Relaxed structures from a DFT study of the etch step *Mo + *OH + HBr(g) → *Mo-Br + H2O(g) (HBr turning OH into H2O; once the site has reacted with 1 HBr) on Mo(110), with half a layer of O in threefold hollows (2×1)

They can include metastable forms and reference structures, such as a clean host or a free molecule. Learned potentials proposed many of the starting structures, and made any amorphous part.

A slab (BrHMo64O8), relaxed in r2SCAN+rVV10 with the first 32 atoms held:
74
Lattice="10.8912 0 0 -3.6304 10.2683 0 0 0 22.5" pbc="T T F"
Mo 0.908 1.284 6
Mo 3.63 1.284 6
Mo 6.353 1.284 6
Mo 9.076 1.284 6
Mo 0 3.851 6
Mo 2.723 3.851 6
Mo 5.446 3.851 6
Mo 8.168 3.851 6
Mo -0.908 6.418 6
Mo 1.815 6.418 6
Mo 4.538 6.418 6
Mo 7.261 6.418 6
Mo -1.815 8.985 6
Mo 0.908 8.985 6
Mo 3.63 8.985 6
Mo 6.353 8.985 6
Mo 0 0 8.223
Mo 2.723 0 8.223
Mo 5.446 0 8.223
Mo 8.168 0 8.223
Mo -0.908 2.567 8.223
Mo 1.815 2.567 8.223
Mo 4.538 2.567 8.223
Mo 7.261 2.567 8.223
Mo -1.815 5.134 8.223
Mo 0.908 5.134 8.223
Mo 3.63 5.134 8.223
Mo 6.353 5.134 8.223
Mo -2.723 7.701 8.223
Mo 0 7.701 8.223
Mo 2.723 7.701 8.223
Mo 5.446 7.701 8.223
Mo 9.055 1.29 10.407
Mo 8.148 3.866 10.415
Mo 1.802 6.431 10.43
Mo 7.242 6.44 10.423
Mo 0.895 9.002 10.436
Mo 6.337 9.002 10.413
Mo 0.897 1.28 10.462
Mo 3.608 1.303 10.454
Mo 6.335 1.295 10.488
Mo -0.001 3.854 10.469
Mo 2.716 3.86 10.468
Mo 5.427 3.871 10.513
Mo -0.915 6.427 10.476
Mo 4.535 6.427 10.499
Mo -1.82 8.995 10.482
Mo 3.624 8.988 10.479
Mo 5.333 0.102 12.642
Mo 10.785 0.105 12.607
Mo 9.862 2.633 12.6
Mo 8.939 5.234 12.614
Mo 2.621 7.742 12.634
Mo 8.063 7.792 12.632
Mo 7.292 2.532 12.669
Mo 1.793 2.55 12.718
Mo 4.475 2.582 12.72
Mo 0.874 5.121 12.676
Mo 6.392 5.103 12.683
Mo 3.423 5.196 12.704
Mo 0.018 7.686 12.693
Mo 5.469 7.701 12.665
Mo -0.903 10.248 12.701
Mo 4.555 10.223 12.685
O 1.286 0.88 13.827
O 6.788 0.908 13.81
O 0.306 3.497 13.788
O 5.984 3.495 13.831
O -0.53 6.062 13.804
O -1.421 8.616 13.813
O 4.039 8.597 13.813
O 5.042 6.065 13.995
Br 3.209 3.498 14.86
H 5.019 6.058 14.96

A slab (BrHMo64O8), relaxed in r2SCAN+rVV10 with the first 32 atoms held:
74
Lattice="10.8912 0 0 -3.6304 10.2683 0 0 0 22.5" pbc="T T F"
Mo 0.908 1.284 6
Mo 3.63 1.284 6
Mo 6.353 1.284 6
Mo 9.076 1.284 6
Mo 0 3.851 6
Mo 2.723 3.851 6
Mo 5.446 3.851 6
Mo 8.168 3.851 6
Mo -0.908 6.418 6
Mo 1.815 6.418 6
Mo 4.538 6.418 6
Mo 7.261 6.418 6
Mo -1.815 8.985 6
Mo 0.908 8.985 6
Mo 3.63 8.985 6
Mo 6.353 8.985 6
Mo 0 0 8.223
Mo 2.723 0 8.223
Mo 5.446 0 8.223
Mo 8.168 0 8.223
Mo -0.908 2.567 8.223
Mo 1.815 2.567 8.223
Mo 4.538 2.567 8.223
Mo 7.261 2.567 8.223
Mo -1.815 5.134 8.223
Mo 0.908 5.134 8.223
Mo 3.63 5.134 8.223
Mo 6.353 5.134 8.223
Mo -2.723 7.701 8.223
Mo 0 7.701 8.223
Mo 2.723 7.701 8.223
Mo 5.446 7.701 8.223
Mo 3.608 1.298 10.417
Mo 9.061 1.299 10.433
Mo 2.708 3.856 10.413
Mo 8.145 3.872 10.449
Mo 1.792 6.435 10.402
Mo 0.895 9.008 10.43
Mo 6.348 9 10.426
Mo 0.905 1.29 10.481
Mo 6.349 1.293 10.482
Mo -0.021 3.862 10.485
Mo 5.437 3.851 10.471
Mo -0.921 6.433 10.499
Mo 4.544 6.424 10.48
Mo 7.249 6.43 10.463
Mo -1.819 8.997 10.485
Mo 3.625 8.993 10.477
Mo 10.788 0.043 12.64
Mo 5.333 0.108 12.625
Mo 4.434 2.643 12.616
Mo 9.873 2.664 12.634
Mo 3.473 5.245 12.568
Mo 2.617 7.77 12.616
Mo 1.834 2.509 12.693
Mo 7.259 2.553 12.695
Mo 0.961 5.09 12.668
Mo 6.347 5.125 12.734
Mo 9.004 5.162 12.703
Mo 0.019 7.673 12.669
Mo 5.419 7.701 12.668
Mo 8.025 7.788 12.701
Mo -0.886 10.231 12.686
Mo 4.563 10.248 12.699
O 1.283 0.895 13.809
O 6.766 0.92 13.806
O 5.821 3.45 13.833
O 0.418 3.465 13.807
O -0.364 6.044 13.809
O -1.347 8.637 13.825
O 4.02 8.625 13.814
O 4.877 6.017 13.994
Br 7.803 6.019 14.891
H 4.949 5.984 14.957

A slab (BrHMo64O8), relaxed in r2SCAN+rVV10 with the first 32 atoms held:
74
Lattice="10.8912 0 0 -3.6304 10.2683 0 0 0 22.5" pbc="T T F"
Mo 0.908 1.284 6
Mo 3.63 1.284 6
Mo 6.353 1.284 6
Mo 9.076 1.284 6
Mo 0 3.851 6
Mo 2.723 3.851 6
Mo 5.446 3.851 6
Mo 8.168 3.851 6
Mo -0.908 6.418 6
Mo 1.815 6.418 6
Mo 4.538 6.418 6
Mo 7.261 6.418 6
Mo -1.815 8.985 6
Mo 0.908 8.985 6
Mo 3.63 8.985 6
Mo 6.353 8.985 6
Mo 0 0 8.223
Mo 2.723 0 8.223
Mo 5.446 0 8.223
Mo 8.168 0 8.223
Mo -0.908 2.567 8.223
Mo 1.815 2.567 8.223
Mo 4.538 2.567 8.223
Mo 7.261 2.567 8.223
Mo -1.815 5.134 8.223
Mo 0.908 5.134 8.223
Mo 3.63 5.134 8.223
Mo 6.353 5.134 8.223
Mo -2.723 7.701 8.223
Mo 0 7.701 8.223
Mo 2.723 7.701 8.223
Mo 5.446 7.701 8.223
Mo 3.611 1.305 10.426
Mo 9.06 1.295 10.427
Mo 2.708 3.867 10.425
Mo 8.154 3.871 10.435
Mo 1.794 6.428 10.398
Mo 0.894 8.999 10.419
Mo 0.905 1.298 10.479
Mo 6.346 1.295 10.479
Mo -0.005 3.855 10.479
Mo 5.445 3.864 10.488
Mo -0.922 6.433 10.483
Mo 4.53 6.414 10.468
Mo 7.232 6.441 10.454
Mo -1.829 8.998 10.505
Mo 3.635 8.989 10.476
Mo 6.351 8.999 10.461
Mo 5.318 0.098 12.616
Mo 4.433 2.648 12.629
Mo 9.878 2.605 12.633
Mo 3.481 5.246 12.584
Mo 8.953 5.254 12.639
Mo 2.62 7.77 12.603
Mo 10.744 0.097 12.677
Mo 1.833 2.524 12.687
Mo 7.277 2.556 12.698
Mo 0.94 5.086 12.686
Mo 6.367 5.111 12.704
Mo 0.045 7.664 12.665
Mo 5.442 7.715 12.747
Mo 8.112 7.713 12.72
Mo -0.887 10.232 12.679
Mo 4.503 10.261 12.677
O 1.364 0.935 13.819
O 6.736 0.94 13.806
O 0.374 3.464 13.799
O 5.835 3.488 13.818
O -0.469 6.031 13.805
O -1.277 8.615 13.824
O 3.952 8.641 13.81
O 4.95 5.996 14.022
Br 6.85 8.587 14.863
H 4.993 6.027 14.986

A slab (Br2H2Mo64O8), relaxed in r2SCAN+rVV10 with the first 32 atoms held:
76
Lattice="10.8912 0 0 -3.6304 10.2683 0 0 0 22.5" pbc="T T F"
Mo 0.908 1.284 6
Mo 3.63 1.284 6
Mo 6.353 1.284 6
Mo 9.076 1.284 6
Mo 0 3.851 6
Mo 2.723 3.851 6
Mo 5.446 3.851 6
Mo 8.168 3.851 6
Mo -0.908 6.418 6
Mo 1.815 6.418 6
Mo 4.538 6.418 6
Mo 7.261 6.418 6
Mo -1.815 8.985 6
Mo 0.908 8.985 6
Mo 3.63 8.985 6
Mo 6.353 8.985 6
Mo 0 0 8.223
Mo 2.723 0 8.223
Mo 5.446 0 8.223
Mo 8.168 0 8.223
Mo -0.908 2.567 8.223
Mo 1.815 2.567 8.223
Mo 4.538 2.567 8.223
Mo 7.261 2.567 8.223
Mo -1.815 5.134 8.223
Mo 0.908 5.134 8.223
Mo 3.63 5.134 8.223
Mo 6.353 5.134 8.223
Mo -2.723 7.701 8.223
Mo 0 7.701 8.223
Mo 2.723 7.701 8.223
Mo 5.446 7.701 8.223
Mo 9.059 1.294 10.411
Mo 2.719 3.861 10.429
Mo 8.162 3.882 10.421
Mo 1.794 6.426 10.399
Mo 7.232 6.446 10.436
Mo 0.896 9.003 10.441
Mo 6.35 8.995 10.44
Mo 0.911 1.291 10.471
Mo 3.626 1.304 10.453
Mo 6.337 1.302 10.508
Mo -0.006 3.854 10.473
Mo 5.445 3.871 10.481
Mo -0.92 6.433 10.478
Mo 4.529 6.412 10.466
Mo -1.829 8.989 10.488
Mo 3.617 8.997 10.482
Mo 9.871 2.618 12.617
Mo 3.479 5.229 12.587
Mo 8.966 5.27 12.634
Mo 2.622 7.766 12.612
Mo 4.546 10.237 12.649
Mo 5.325 0.046 12.698
Mo 10.719 0.087 12.657
Mo 1.796 2.54 12.666
Mo 4.415 2.625 12.684
Mo 7.283 2.582 12.651
Mo 0.948 5.094 12.685
Mo 6.363 5.101 12.681
Mo 0.04 7.669 12.666
Mo 5.437 7.712 12.736
Mo 8.101 7.713 12.697
Mo -0.915 10.244 12.682
O 1.286 0.941 13.781
O 0.362 3.474 13.795
O 5.932 3.511 13.831
O -0.466 6.033 13.802
O -1.3 8.583 13.816
O 3.967 8.637 13.82
O 6.949 0.949 13.986
O 4.957 5.989 14.005
Br 4.142 0.915 14.911
H 6.875 0.944 14.948
Br 6.854 8.533 14.877
H 5.026 6.018 14.967

A slab (Br2Mo64O7), relaxed in r2SCAN+rVV10 with the first 32 atoms held:
73
Lattice="10.8912 0 0 -3.6304 10.2683 0 0 0 22.5" pbc="T T F"
Mo 0.908 1.284 6
Mo 3.63 1.284 6
Mo 6.353 1.284 6
Mo 9.076 1.284 6
Mo 0 3.851 6
Mo 2.723 3.851 6
Mo 5.446 3.851 6
Mo 8.168 3.851 6
Mo -0.908 6.418 6
Mo 1.815 6.418 6
Mo 4.538 6.418 6
Mo 7.261 6.418 6
Mo -1.815 8.985 6
Mo 0.908 8.985 6
Mo 3.63 8.985 6
Mo 6.353 8.985 6
Mo 0 0 8.223
Mo 2.723 0 8.223
Mo 5.446 0 8.223
Mo 8.168 0 8.223
Mo -0.908 2.567 8.223
Mo 1.815 2.567 8.223
Mo 4.538 2.567 8.223
Mo 7.261 2.567 8.223
Mo -1.815 5.134 8.223
Mo 0.908 5.134 8.223
Mo 3.63 5.134 8.223
Mo 6.353 5.134 8.223
Mo -2.723 7.701 8.223
Mo 0 7.701 8.223
Mo 2.723 7.701 8.223
Mo 5.446 7.701 8.223
Mo 3.63 1.288 10.417
Mo 9.066 1.28 10.435
Mo 2.722 3.872 10.436
Mo 8.165 3.851 10.445
Mo 1.81 6.414 10.423
Mo 7.262 6.415 10.404
Mo 0.923 8.974 10.425
Mo 0.932 1.308 10.454
Mo 6.352 1.272 10.491
Mo 0.004 3.845 10.481
Mo 5.434 3.854 10.483
Mo -0.904 6.422 10.478
Mo 4.516 6.417 10.461
Mo -1.812 8.992 10.495
Mo 3.62 8.998 10.485
Mo 6.348 9.002 10.451
Mo 5.57 7.663 12.514
Mo 10.799 0.134 12.624
Mo 7.352 2.515 12.632
Mo 3.599 5.164 12.614
Mo 8.952 5.218 12.617
Mo 5.382 0.027 12.661
Mo 1.849 2.482 12.659
Mo 4.484 2.6 12.664
Mo 9.921 2.582 12.666
Mo 0.96 5.077 12.711
Mo 6.338 5.163 12.672
Mo 0.051 7.643 12.657
Mo 2.639 7.712 12.709
Mo 8.129 7.695 12.68
Mo -0.857 10.197 12.671
Mo 4.566 10.246 12.757
O 1.422 0.884 13.823
O 5.897 1.667 13.781
O 0.413 3.413 13.816
O 4.999 4.219 13.795
O -0.502 6.007 13.779
O -1.37 8.564 13.813
O 3.1 9.352 13.845
Br 6.073 9.082 14.74
Br 2.596 6.109 14.869

A slab (Br2Mo64O7), relaxed in r2SCAN+rVV10 with the first 32 atoms held:
73
Lattice="10.8912 0 0 -3.6304 10.2683 0 0 0 22.5" pbc="T T F"
Mo 0.908 1.284 6
Mo 3.63 1.284 6
Mo 6.353 1.284 6
Mo 9.076 1.284 6
Mo 0 3.851 6
Mo 2.723 3.851 6
Mo 5.446 3.851 6
Mo 8.168 3.851 6
Mo -0.908 6.418 6
Mo 1.815 6.418 6
Mo 4.538 6.418 6
Mo 7.261 6.418 6
Mo -1.815 8.985 6
Mo 0.908 8.985 6
Mo 3.63 8.985 6
Mo 6.353 8.985 6
Mo 0 0 8.223
Mo 2.723 0 8.223
Mo 5.446 0 8.223
Mo 8.168 0 8.223
Mo -0.908 2.567 8.223
Mo 1.815 2.567 8.223
Mo 4.538 2.567 8.223
Mo 7.261 2.567 8.223
Mo -1.815 5.134 8.223
Mo 0.908 5.134 8.223
Mo 3.63 5.134 8.223
Mo 6.353 5.134 8.223
Mo -2.723 7.701 8.223
Mo 0 7.701 8.223
Mo 2.723 7.701 8.223
Mo 5.446 7.701 8.223
Mo 3.617 1.28 10.412
Mo 9.048 1.311 10.427
Mo 2.727 3.861 10.443
Mo 8.156 3.883 10.431
Mo 1.815 6.414 10.423
Mo 7.255 6.437 10.421
Mo 0.91 8.979 10.428
Mo 0.907 1.292 10.48
Mo 6.344 1.296 10.474
Mo 0.001 3.848 10.468
Mo 5.436 3.86 10.473
Mo -0.904 6.427 10.477
Mo 4.513 6.425 10.469
Mo -1.826 8.994 10.502
Mo 3.627 9.005 10.459
Mo 6.34 8.997 10.483
Mo 5.322 0.05 12.61
Mo 4.426 2.56 12.646
Mo 9.875 2.627 12.626
Mo 3.613 5.132 12.622
Mo 6.339 5.181 12.636
Mo 8.942 5.256 12.627
Mo 5.455 7.736 12.616
Mo 8.132 0.064 12.677
Mo 10.753 0.123 12.686
Mo 1.841 2.482 12.672
Mo 7.321 2.595 12.684
Mo 0.943 5.077 12.705
Mo 0.042 7.65 12.654
Mo 2.663 7.662 12.668
Mo 8.121 7.707 12.71
Mo -0.873 10.205 12.683
O 4.038 8.709 13.743
O 1.384 0.902 13.837
O 6.663 1.059 13.794
O 0.386 3.394 13.797
O 5.093 4.068 13.778
O -0.501 6.011 13.785
O -1.276 8.594 13.824
Br 2.516 6.011 14.846
Br 6.829 8.526 14.811

A slab (Br2Mo64O7), relaxed in r2SCAN+rVV10 with the first 32 atoms held:
73
Lattice="10.8912 0 0 -3.6304 10.2683 0 0 0 22.5" pbc="T T F"
Mo 0.908 1.284 6
Mo 3.63 1.284 6
Mo 6.353 1.284 6
Mo 9.076 1.284 6
Mo 0 3.851 6
Mo 2.723 3.851 6
Mo 5.446 3.851 6
Mo 8.168 3.851 6
Mo -0.908 6.418 6
Mo 1.815 6.418 6
Mo 4.538 6.418 6
Mo 7.261 6.418 6
Mo -1.815 8.985 6
Mo 0.908 8.985 6
Mo 3.63 8.985 6
Mo 6.353 8.985 6
Mo 0 0 8.223
Mo 2.723 0 8.223
Mo 5.446 0 8.223
Mo 8.168 0 8.223
Mo -0.908 2.567 8.223
Mo 1.815 2.567 8.223
Mo 4.538 2.567 8.223
Mo 7.261 2.567 8.223
Mo -1.815 5.134 8.223
Mo 0.908 5.134 8.223
Mo 3.63 5.134 8.223
Mo 6.353 5.134 8.223
Mo -2.723 7.701 8.223
Mo 0 7.701 8.223
Mo 2.723 7.701 8.223
Mo 5.446 7.701 8.223
Mo 3.623 1.28 10.42
Mo 9.05 1.291 10.426
Mo 2.733 3.856 10.424
Mo 8.161 3.889 10.449
Mo 1.8 6.425 10.384
Mo 7.252 6.42 10.446
Mo 0.907 8.994 10.416
Mo 0.908 1.297 10.482
Mo 6.345 1.288 10.468
Mo 5.459 3.849 10.504
Mo -0.004 3.863 10.477
Mo -0.889 6.447 10.461
Mo 4.531 6.413 10.454
Mo -1.827 8.991 10.503
Mo 3.623 8.989 10.467
Mo 6.338 8.99 10.489
Mo 5.335 0.084 12.61
Mo 9.923 2.571 12.631
Mo 3.514 5.188 12.556
Mo 0.085 7.63 12.649
Mo 2.702 7.695 12.616
Mo 5.471 7.715 12.646
Mo 8.13 0.066 12.684
Mo 10.759 0.117 12.694
Mo 1.863 2.468 12.668
Mo 4.419 2.6 12.665
Mo 7.381 2.601 12.68
Mo 0.941 5.059 12.667
Mo 6.272 5.186 12.745
Mo 8.943 5.287 12.667
Mo 8.142 7.693 12.705
Mo -0.861 10.195 12.683
O 1.403 0.895 13.842
O 6.663 1.04 13.803
O 0.4 3.408 13.786
O 4.768 4.206 13.803
O -0.39 6.016 13.815
O -1.256 8.573 13.813
O 4.009 8.679 13.755
Br 7.66 4.264 14.831
Br 6.846 8.565 14.803

A slab (Br2Mo64O7), relaxed in r2SCAN+rVV10 with the first 32 atoms held:
73
Lattice="10.8912 0 0 -3.6304 10.2683 0 0 0 22.5" pbc="T T F"
Mo 0.91 1.28 6
Mo 3.63 1.28 6
Mo 6.35 1.28 6
Mo 9.08 1.28 6
Mo 0 3.85 6
Mo 2.72 3.85 6
Mo 5.45 3.85 6
Mo 8.17 3.85 6
Mo -0.91 6.42 6
Mo 1.82 6.42 6
Mo 4.54 6.42 6
Mo 7.26 6.42 6
Mo -1.82 8.98 6
Mo 0.91 8.98 6
Mo 3.63 8.98 6
Mo 6.35 8.98 6
Mo 0 0 8.22
Mo 2.72 0 8.22
Mo 5.45 0 8.22
Mo 8.17 0 8.22
Mo 1.82 2.57 8.22
Mo 4.54 2.57 8.22
Mo 7.26 2.57 8.22
Mo 9.981 2.57 8.22
Mo 0.91 5.13 8.22
Mo 3.63 5.13 8.22
Mo 6.35 5.13 8.22
Mo 9.071 5.13 8.22
Mo -2.72 7.7 8.22
Mo 0 7.7 8.22
Mo 2.72 7.7 8.22
Mo 5.45 7.7 8.22
Mo 3.61 1.287 10.411
Mo 9.047 1.31 10.419
Mo 2.706 3.851 10.443
Mo 8.134 3.873 10.43
Mo 1.813 6.423 10.431
Mo 7.249 6.434 10.409
Mo 0.913 8.985 10.439
Mo 6.343 8.996 10.447
Mo 0.9 1.289 10.477
Mo 6.347 1.292 10.479
Mo 5.434 3.844 10.451
Mo -0.015 3.853 10.47
Mo -0.905 6.429 10.476
Mo 4.533 6.424 10.484
Mo -1.807 8.997 10.474
Mo 3.629 9 10.467
Mo 5.337 0.06 12.618
Mo 10.801 0.128 12.618
Mo 4.44 2.595 12.625
Mo 9.88 2.656 12.619
Mo 3.579 5.128 12.568
Mo 8.978 5.216 12.597
Mo 5.454 7.707 12.61
Mo 8.186 0.015 12.675
Mo 1.834 2.507 12.692
Mo 7.255 2.582 12.692
Mo 0.941 5.1 12.717
Mo 6.393 5.171 12.692
Mo 0.005 7.672 12.674
Mo 2.664 7.695 12.689
Mo 8.066 7.772 12.656
Mo -0.879 10.214 12.687
O 1.326 0.89 13.82
O 6.749 0.947 13.791
O 0.399 3.423 13.814
O 5.742 3.578 13.799
O -0.53 6.021 13.787
O -1.365 8.616 13.829
O 4.108 8.672 13.786
Br 2.559 5.96 14.835
Br 6.635 6.807 14.836

A slab (Br2Mo64O7), relaxed in r2SCAN+rVV10 with the first 32 atoms held:
73
Lattice="10.8912 0 0 -3.6304 10.2683 0 0 0 22.5" pbc="T T F"
Mo 0.91 1.28 6
Mo 3.63 1.28 6
Mo 6.35 1.28 6
Mo 9.08 1.28 6
Mo 0 3.85 6
Mo 2.72 3.85 6
Mo 5.45 3.85 6
Mo 8.17 3.85 6
Mo -0.91 6.42 6
Mo 1.82 6.42 6
Mo 4.54 6.42 6
Mo 7.26 6.42 6
Mo -1.82 8.98 6
Mo 0.91 8.98 6
Mo 3.63 8.98 6
Mo 6.35 8.98 6
Mo 0 0 8.22
Mo 2.72 0 8.22
Mo 5.45 0 8.22
Mo 8.17 0 8.22
Mo 1.82 2.57 8.22
Mo 4.54 2.57 8.22
Mo 7.26 2.57 8.22
Mo 9.981 2.57 8.22
Mo 0.91 5.13 8.22
Mo 3.63 5.13 8.22
Mo 6.35 5.13 8.22
Mo 9.071 5.13 8.22
Mo -2.72 7.7 8.22
Mo 0 7.7 8.22
Mo 2.72 7.7 8.22
Mo 5.45 7.7 8.22
Mo 3.615 1.29 10.427
Mo 9.062 1.304 10.407
Mo 2.714 3.859 10.441
Mo 8.143 3.875 10.42
Mo 1.796 6.435 10.435
Mo 7.236 6.423 10.415
Mo 6.344 9.003 10.415
Mo 0.906 1.292 10.474
Mo 6.349 1.298 10.467
Mo -0.002 3.86 10.474
Mo 5.44 3.859 10.485
Mo -0.917 6.413 10.456
Mo 4.53 6.426 10.491
Mo -1.814 8.985 10.477
Mo 0.908 8.99 10.462
Mo 3.617 8.993 10.485
Mo 10.782 0.114 12.611
Mo 4.444 2.591 12.63
Mo 9.89 2.642 12.614
Mo 8.957 5.248 12.61
Mo 3.492 5.26 12.616
Mo 5.466 7.668 12.642
Mo 8.054 7.755 12.617
Mo 4.572 10.259 12.647
Mo 5.289 0.086 12.676
Mo 1.834 2.531 12.703
Mo 7.293 2.532 12.664
Mo 0.924 5.101 12.693
Mo 6.38 5.086 12.727
Mo -0.013 7.693 12.702
Mo 2.689 7.699 12.714
Mo -0.929 10.248 12.681
O 1.296 0.924 13.819
O 6.828 0.939 13.786
O 5.849 3.401 13.79
O 0.387 3.474 13.803
O -0.512 5.999 13.808
O -1.496 8.624 13.791
O 4.169 8.681 13.776
Br 5.023 6.008 14.773
Br 1.419 8.586 14.831

A slab (Br2H2Mo64O8), relaxed in r2SCAN+rVV10 with the first 32 atoms held:
76
Lattice="10.8912 0 0 -3.6304 10.2683 0 0 0 22.5" pbc="T T F"
Mo 0.908 1.284 6
Mo 3.63 1.284 6
Mo 6.353 1.284 6
Mo 9.076 1.284 6
Mo 0 3.851 6
Mo 2.723 3.851 6
Mo 5.446 3.851 6
Mo 8.168 3.851 6
Mo -0.908 6.418 6
Mo 1.815 6.418 6
Mo 4.538 6.418 6
Mo 7.261 6.418 6
Mo -1.815 8.985 6
Mo 0.908 8.985 6
Mo 3.63 8.985 6
Mo 6.353 8.985 6
Mo 0 0 8.223
Mo 2.723 0 8.223
Mo 5.446 0 8.223
Mo 8.168 0 8.223
Mo -0.908 2.567 8.223
Mo 1.815 2.567 8.223
Mo 4.538 2.567 8.223
Mo 7.261 2.567 8.223
Mo -1.815 5.134 8.223
Mo 0.908 5.134 8.223
Mo 3.63 5.134 8.223
Mo 6.353 5.134 8.223
Mo -2.723 7.701 8.223
Mo 0 7.701 8.223
Mo 2.723 7.701 8.223
Mo 5.446 7.701 8.223
Mo 3.613 1.304 10.427
Mo 9.061 1.295 10.426
Mo 2.705 3.869 10.414
Mo 8.155 3.871 10.436
Mo 1.798 6.428 10.403
Mo 0.893 9 10.419
Mo 0.906 1.299 10.474
Mo 6.349 1.298 10.483
Mo -0.004 3.854 10.478
Mo 5.447 3.861 10.495
Mo -0.921 6.432 10.485
Mo 4.526 6.413 10.462
Mo 7.237 6.443 10.451
Mo -1.829 9 10.506
Mo 3.635 8.988 10.474
Mo 6.349 8.999 10.458
Mo 5.324 0.091 12.62
Mo 9.877 2.605 12.633
Mo 4.396 2.653 12.62
Mo 3.498 5.231 12.591
Mo 8.958 5.251 12.648
Mo 2.619 7.778 12.601
Mo 10.742 0.086 12.683
Mo 1.844 2.524 12.687
Mo 7.292 2.557 12.706
Mo 0.938 5.088 12.679
Mo 6.362 5.131 12.68
Mo 0.049 7.663 12.665
Mo 5.447 7.706 12.746
Mo 8.116 7.715 12.718
Mo -0.886 10.227 12.682
Mo 4.505 10.265 12.675
O 1.366 0.936 13.814
O 6.737 0.94 13.802
O 0.379 3.461 13.789
O -0.467 6.033 13.802
O -1.275 8.614 13.821
O 3.959 8.647 13.795
O 5.863 3.462 13.936
O 4.948 6.008 13.96
Br 6.852 8.622 14.829
H 5.867 3.767 14.951
H 5.15 5.818 14.976
Br 5.89 4.896 16.499

A slab (Br2H2Mo64O8), relaxed in r2SCAN+rVV10 with the first 32 atoms held:
76
Lattice="10.8912 0 0 -3.6304 10.2683 0 0 0 22.5" pbc="T T F"
Mo 0.908 1.284 6
Mo 3.63 1.284 6
Mo 6.353 1.284 6
Mo 9.076 1.284 6
Mo 0 3.851 6
Mo 2.723 3.851 6
Mo 5.446 3.851 6
Mo 8.168 3.851 6
Mo -0.908 6.418 6
Mo 1.815 6.418 6
Mo 4.538 6.418 6
Mo 7.261 6.418 6
Mo -1.815 8.985 6
Mo 0.908 8.985 6
Mo 3.63 8.985 6
Mo 6.353 8.985 6
Mo 0 0 8.223
Mo 2.723 0 8.223
Mo 5.446 0 8.223
Mo 8.168 0 8.223
Mo -0.908 2.567 8.223
Mo 1.815 2.567 8.223
Mo 4.538 2.567 8.223
Mo 7.261 2.567 8.223
Mo -1.815 5.134 8.223
Mo 0.908 5.134 8.223
Mo 3.63 5.134 8.223
Mo 6.353 5.134 8.223
Mo -2.723 7.701 8.223
Mo 0 7.701 8.223
Mo 2.723 7.701 8.223
Mo 5.446 7.701 8.223
Mo 3.617 1.307 10.428
Mo 9.065 1.295 10.411
Mo 2.703 3.875 10.447
Mo 8.149 3.861 10.407
Mo 1.807 6.423 10.429
Mo 7.233 6.443 10.439
Mo 0.903 8.995 10.421
Mo 0.907 1.295 10.47
Mo 6.346 1.291 10.474
Mo -0.015 3.849 10.457
Mo 5.426 3.869 10.495
Mo -0.919 6.43 10.469
Mo 4.52 6.42 10.5
Mo -1.828 9.003 10.499
Mo 3.637 8.994 10.469
Mo 6.352 9.002 10.451
Mo 5.323 0.082 12.614
Mo 9.875 2.634 12.605
Mo 8.93 5.228 12.604
Mo 0.003 7.687 12.642
Mo 10.769 0.119 12.679
Mo 1.781 2.534 12.68
Mo 7.271 2.545 12.677
Mo 4.451 2.636 12.653
Mo 0.875 5.113 12.696
Mo 6.396 5.096 12.672
Mo 3.488 5.194 12.702
Mo 2.593 7.75 12.661
Mo 5.445 7.733 12.709
Mo 8.101 7.741 12.704
Mo -0.882 10.255 12.678
Mo 4.514 10.256 12.661
O 1.365 0.927 13.833
O 6.74 0.924 13.792
O 0.35 3.446 13.819
H 3.233 3.487 13.774
O 5.905 3.48 13.823
O -0.584 6.059 13.773
O -1.288 8.643 13.814
O 4.008 8.672 13.801
O 5.102 6.023 13.993
Br 2.263 6.112 14.891
Br 6.865 8.615 14.855
H 5.069 6.039 14.958

A slab (Br2H2Mo64O8), relaxed in r2SCAN+rVV10 with the first 32 atoms held:
76
Lattice="10.8912 0 0 -3.6304 10.2683 0 0 0 22.5" pbc="T T F"
Mo 0.908 1.284 6
Mo 3.63 1.284 6
Mo 6.353 1.284 6
Mo 9.076 1.284 6
Mo 0 3.851 6
Mo 2.723 3.851 6
Mo 5.446 3.851 6
Mo 8.168 3.851 6
Mo -0.908 6.418 6
Mo 1.815 6.418 6
Mo 4.538 6.418 6
Mo 7.261 6.418 6
Mo -1.815 8.985 6
Mo 0.908 8.985 6
Mo 3.63 8.985 6
Mo 6.353 8.985 6
Mo 0 0 8.223
Mo 2.723 0 8.223
Mo 5.446 0 8.223
Mo 8.168 0 8.223
Mo -0.908 2.567 8.223
Mo 1.815 2.567 8.223
Mo 4.538 2.567 8.223
Mo 7.261 2.567 8.223
Mo -1.815 5.134 8.223
Mo 0.908 5.134 8.223
Mo 3.63 5.134 8.223
Mo 6.353 5.134 8.223
Mo -2.723 7.701 8.223
Mo 0 7.701 8.223
Mo 2.723 7.701 8.223
Mo 5.446 7.701 8.223
Mo 3.609 1.302 10.423
Mo 9.061 1.295 10.427
Mo 2.71 3.869 10.424
Mo 8.156 3.872 10.437
Mo 1.795 6.429 10.397
Mo 0.894 8.999 10.419
Mo 0.908 1.3 10.474
Mo 6.348 1.294 10.478
Mo -0.004 3.856 10.479
Mo 5.442 3.861 10.482
Mo -0.919 6.43 10.484
Mo 4.53 6.412 10.468
Mo 7.233 6.44 10.458
Mo -1.831 8.998 10.508
Mo 3.636 8.988 10.476
Mo 6.351 8.999 10.461
Mo 5.318 0.095 12.617
Mo 4.432 2.645 12.622
Mo 9.881 2.601 12.632
Mo 3.488 5.249 12.588
Mo 2.623 7.766 12.602
Mo 10.742 0.097 12.679
Mo 1.832 2.522 12.683
Mo 7.278 2.554 12.698
Mo 0.941 5.088 12.683
Mo 6.365 5.112 12.704
Mo 8.951 5.252 12.654
Mo 0.046 7.663 12.663
Mo 8.115 7.721 12.721
Mo -0.886 10.232 12.68
Mo 4.501 10.262 12.676
Mo 5.44 7.709 12.756
O 1.371 0.939 13.82
O 6.735 0.939 13.803
O 0.373 3.464 13.794
O 5.823 3.474 13.804
O -0.461 6.03 13.805
O -1.274 8.612 13.826
O 3.947 8.644 13.807
O 4.959 5.99 14.03
H 7.692 5.452 14.817
Br 6.844 8.675 14.829
H 5.115 5.939 14.988
Br 7.435 5.281 16.285
